Relaxed surfaces of BiCoTeO6 (P-31c)

Miller indices refer to the conventional cell with roughly a = 5.1 Å, c = 9.9 Å. A slab's termination, or an adsorbate's site, needn't be the most stable one. Unless it was free, the lattice is the bulk crystal's, which may come from another functional.

A (0001) slab (8 Bi, 8 Co, 48 O and 8 Te atoms), relaxed in r2SCAN:
72
Lattice="5.0575 0 0 0 8.7598 0 0 0 34.606" pbc="T T F"
Bi 0.028 0.034 7.654
O 1.6 6.132 8.602
O 4.108 7.232 8.647
O 4.133 1.585 8.726
O 1.536 2.668 8.688
O 4.435 4.319 8.679
O 1.854 8.752 8.699
Te 0.057 5.769 9.654
Co 2.513 7.306 9.728
Te 2.489 1.534 9.848
Co 0.019 2.926 9.765
O 3.504 6.048 10.741
O 3.176 0.024 10.808
O 3.472 2.82 10.848
O 0.698 4.336 10.811
O 0.977 7.103 10.788
O 0.881 1.602 10.885
Bi 2.544 4.475 12.239
Bi 0.006 8.688 12.3
O 1.875 0.021 13.724
O 4.15 1.593 13.705
O 1.656 2.775 13.703
O 4.418 4.4 13.717
O 1.528 6.028 13.737
O 4.087 7.095 13.739
Co 2.561 1.466 14.767
Te 0.04 2.921 14.754
Co 5.029 5.839 14.806
Te 2.495 7.303 14.818
O 1.002 1.641 15.835
O 3.498 2.728 15.83
O 0.657 4.402 15.849
O 3.177 0.019 15.854
O 3.443 5.978 15.869
O 0.883 7.144 15.872
Bi 0 0.047 17.321
Bi 2.528 4.333 17.285
O 1.646 5.996 18.734
O 4.144 7.162 18.736
O 4.088 1.652 18.776
O 1.527 2.739 18.771
O 4.409 4.361 18.752
O 1.872 8.738 18.757
Co 5.025 2.914 19.839
Te 0.033 5.837 19.788
Co 2.557 7.301 19.8
Te 2.489 1.459 19.852
O 0.872 1.604 20.903
O 3.436 2.786 20.901
O 0.654 4.358 20.882
O 3.5 6.045 20.867
O 1.001 7.112 20.869
O 3.168 8.739 20.889
Bi 2.523 4.451 22.306
Bi 5.042 8.665 22.367
O 1.648 2.778 23.721
O 1.831 0.044 23.795
O 4.115 1.56 23.758
O 4.411 4.356 23.798
O 1.552 6.036 23.818
O 4.082 7.091 23.865
Co 2.509 1.454 24.841
Te 0.04 2.845 24.758
Co 0.015 5.834 24.878
Te 2.472 7.371 24.952
O 3.151 0.061 25.927
O 0.993 1.712 25.918
O 3.453 2.795 25.88
O 0.674 4.388 25.907
O 3.478 5.908 25.959
O 0.929 7.008 26.004
Bi 2.5 4.346 26.952

A (0001) slab (4 Bi, 4 Co, 24 O and 4 Te atoms), relaxed in r2SCAN with the first 18 atoms held:
36
Lattice="5.0575 0 0 -2.5287 4.3799 0 0 0 33.1529" pbc="T T F"
Bi 0 0 12.266
O 1.878 0.018 13.72
O 4.102 1.617 13.72
O 1.606 2.744 13.72
Co 2.529 1.46 14.785
Te 0 2.92 14.785
O 3.179 0.018 15.85
O 0.955 1.617 15.85
O 3.452 2.744 15.85
Bi 0 0 17.303
O -0.923 1.636 18.756
O 1.574 2.763 18.756
O -0.65 4.361 18.756
Te 2.529 1.46 19.821
Co 0 2.92 19.821
O 0.923 1.636 20.886
O -1.574 2.763 20.886
O 0.65 4.361 20.886
Bi 0 0 7.398
O -0.799 1.599 8.494
O 1.543 2.889 8.494
O -0.744 4.272 8.494
Co 0 2.92 9.623
Te 2.529 1.46 9.759
O 0.877 1.648 10.748
O -1.54 2.796 10.748
O 0.663 4.316 10.748
Bi 0 0 22.453
O 1.896 0.012 23.739
O 4.099 1.636 23.739
O 1.592 2.732 23.739
Co 2.529 1.46 24.812
Te 0 2.92 24.933
O 3.148 0.087 25.851
O 1.03 1.61 25.851
O 3.408 2.683 25.851

A (10-12) slab (8 Bi, 8 Co, 48 O and 8 Te atoms), relaxed in r2SCAN:
72
Lattice="5.0575 0 0 0 13.3491 0 0 0 26.637" pbc="T T F"
O 1.547 6.892 7.336
O 3.972 0.11 7.353
O 0.508 9.501 7.62
O 3.146 2.675 7.661
Co 2.527 1.035 8.048
O 4.046 6.148 8.044
Te 0.062 7.756 8.1
O 1.548 12.694 8.107
Bi 4.866 3.652 8.232
Bi 2.489 10.569 8.38
O 0.853 1.704 8.715
O 3.386 8.404 8.735
Te 4.999 13.34 8.926
Co 2.541 6.739 8.954
O 1.934 4.952 9.277
O 4.357 11.551 9.375
O 3.393 0.89 9.641
O 0.953 7.564 9.759
O 4.287 3.799 10.417
O 1.705 10.516 10.435
O 3.315 6.496 10.678
O 0.663 13.143 10.714
Te 2.647 4.699 11.005
Co 0.078 11.379 11.084
O 1.727 3.02 11.393
O 4.251 9.693 11.418
Bi 2.504 0.884 11.767
Bi 0.008 7.455 11.848
O 1.089 5.357 11.964
O 3.616 12.049 11.961
Co 0.115 3.74 12.153
Te 2.639 10.406 12.196
O 4.413 2.036 12.575
O 1.905 8.682 12.639
O 3.644 4.692 12.66
O 1.053 11.366 12.697
O 1.476 0.962 13.94
O 0.624 3.646 13.998
O 3.943 7.635 13.977
O 3.174 10.292 14.062
Te 4.948 1.922 14.441
Co 2.413 8.587 14.484
O 3.97 0.279 14.676
O 1.439 6.97 14.673
Bi 2.521 4.873 14.789
Bi 0.025 11.444 14.87
O 3.335 2.634 15.219
O 0.802 9.308 15.244
Co 2.451 0.949 15.553
Te 4.939 7.629 15.632
O 1.866 12.534 15.923
O 4.271 5.832 15.959
O 0.824 1.812 16.202
O 3.299 8.528 16.22
O 1.576 4.764 16.878
O 4.193 11.438 16.996
O 3.229 0.777 17.262
O 0.595 7.375 17.36
Co 5.045 5.589 17.683
Te 2.587 12.337 17.711
O 4.2 3.924 17.902
O 1.676 10.624 17.921
Bi 0.04 1.759 18.257
Bi 2.721 8.676 18.405
Te 2.467 4.572 18.537
O 0.981 12.983 18.53
O 3.54 6.18 18.593
Co 0.001 11.293 18.589
O 2.02 2.827 19.017
O 4.44 9.652 18.976
O 0.982 5.436 19.301
O 3.614 12.218 19.284

A (10-10) slab (6 Bi, 6 Co, 36 O and 6 Te atoms), relaxed in r2SCAN:
54
Lattice="5.0575 0 0 0 10.073 0 0 0 29.0596" pbc="T T F"
O 4.045 1.514 7.388
O 1.013 3.523 7.388
Co 2.529 2.518 7.497
O 1.602 1.382 8.506
O 3.455 3.655 8.506
Te 0 2.518 8.639
O 4.356 1.502 10.15
O 0.701 3.534 10.15
Bi 2.602 5.089 10.272
O 4.403 6.361 10.275
O 0.655 8.748 10.275
Bi 2.456 10.02 10.272
Co 0 2.518 11.541
Te 0 7.555 11.584
O 1.582 1.417 11.706
O 3.475 3.619 11.706
O 1.638 6.492 11.828
O 3.419 8.618 11.828
O 4.121 1.465 12.844
O 0.937 3.572 12.844
Te 2.529 2.518 13.042
O 4.123 6.533 12.982
O 0.935 8.577 12.982
Co 2.529 7.555 13.117
Bi 0 0 14.53
O 1.888 1.436 14.494
O 3.169 3.6 14.494
Bi 0 5.036 14.53
O 1.888 6.473 14.566
O 3.169 8.637 14.566
Co 2.529 2.518 15.943
Te 2.529 7.555 16.017
O 4.123 1.496 16.077
O 0.935 3.54 16.077
O 4.121 6.501 16.215
O 0.937 8.608 16.215
O 1.638 1.455 17.231
O 3.419 3.581 17.231
O 1.582 6.454 17.354
O 3.475 8.656 17.354
Te 0 2.518 17.476
Co 0 7.555 17.519
Bi 2.602 0.053 18.788
O 4.403 1.325 18.784
O 0.655 3.712 18.784
Bi 2.456 4.984 18.788
O 4.356 6.539 18.91
O 0.701 8.571 18.91
Te 0 7.555 20.421
O 1.602 6.418 20.554
O 3.455 8.691 20.554
Co 2.529 7.555 21.562
O 4.045 6.55 21.672
O 1.013 8.559 21.672

A (11-24) slab (12 Bi, 12 Co, 72 O and 12 Te atoms), relaxed in r2SCAN:
108
Lattice="8.7598 0 0 0 14.275 0 0 0 23.9733" pbc="T T F"
O 4.527 2.787 7.145
O 4.233 9.925 7.145
O 1.834 2.935 7.31
O 6.926 10.072 7.31
O 7.301 0.495 7.483
O 1.459 7.632 7.483
Co 3.135 1.603 7.618
O 7.126 3.329 7.553
Co 5.624 8.741 7.618
O 1.634 10.466 7.553
O 2.098 0.033 7.714
Bi 4.953 5.505 7.726
O 6.662 7.17 7.714
Bi 3.807 12.643 7.726
Te 6.038 1.795 7.806
Te 2.722 8.933 7.806
O 4.592 0.451 7.883
O 4.168 7.589 7.883
O 0.112 4.802 8.935
O 8.648 11.939 8.935
Bi 0.307 0.049 9.021
Bi 8.453 7.186 9.021
Te 1.614 3.578 9.077
O 3.064 4.949 9.093
Te 7.146 10.716 9.077
O 5.696 12.086 9.093
O 2.867 2.053 9.338
O 5.893 9.191 9.338
Co 7.44 3.608 9.39
O 6.159 5.006 9.387
Co 1.32 10.745 9.39
O 2.601 12.144 9.387
O 0.12 2.381 9.542
O 8.639 9.519 9.542
O 6.072 2.217 9.64
O 2.688 9.354 9.64
O 4.48 6.59 10.833
O 1.714 6.689 10.821
O 4.28 13.727 10.833
O 7.046 13.826 10.821
O 1.829 3.896 11.005
Co 3.059 5.332 10.992
O 6.93 11.034 11.005
Co 5.701 12.469 10.992
O 7.195 6.854 11.113
O 1.565 13.991 11.113
Bi 4.18 1.81 11.273
O 7.309 4.014 11.27
Te 5.944 5.404 11.312
Bi 4.579 8.947 11.273
O 1.451 11.152 11.27
Te 2.816 12.542 11.312
O 4.497 4.152 11.438
O 4.263 11.29 11.438
O 8.643 1.223 12.535
O 0.117 8.361 12.535
O 5.831 1.361 12.703
Bi 0.199 3.565 12.7
Te 1.564 7.109 12.661
O 2.929 8.499 12.703
Bi 8.56 10.703 12.7
Te 7.196 14.246 12.661
O 2.815 5.659 12.861
O 5.945 12.797 12.861
Co 1.321 0.044 12.982
O 2.55 1.479 12.968
Co 7.439 7.181 12.982
O 6.209 8.617 12.968
O 0.1 5.923 13.14
O 8.66 13.061 13.14
O 6.094 5.824 13.152
O 2.666 12.962 13.152
O 7.068 3.159 14.333
O 1.692 10.296 14.333
O 4.259 2.994 14.431
O 4.5 10.132 14.431
O 6.981 0.369 14.586
Co 5.7 1.768 14.584
O 1.513 3.322 14.636
O 1.779 7.506 14.586
Co 3.06 8.905 14.584
O 7.247 10.46 14.636
O 1.316 0.427 14.881
Te 2.766 1.797 14.896
O 7.444 7.564 14.881
Te 5.993 8.935 14.896
O 4.268 0.574 15.038
Bi 4.073 5.326 14.952
O 4.492 7.711 15.038
Bi 4.687 12.464 14.952
O 8.548 4.924 16.091
O 0.212 12.062 16.091
Te 7.102 3.58 16.167
Bi 0.573 7.008 16.247
Te 1.658 10.718 16.167
Bi 8.186 14.145 16.247
O 2.282 5.343 16.259
O 6.478 12.48 16.259
O 6.013 2.046 16.421
Co 1.245 3.772 16.356
O 2.746 9.184 16.421
Co 7.515 10.91 16.356
O 5.839 4.881 16.49
O 2.921 12.018 16.49
O 2.546 2.441 16.663
O 6.214 9.578 16.663
O 8.613 2.588 16.828
O 0.147 9.726 16.828
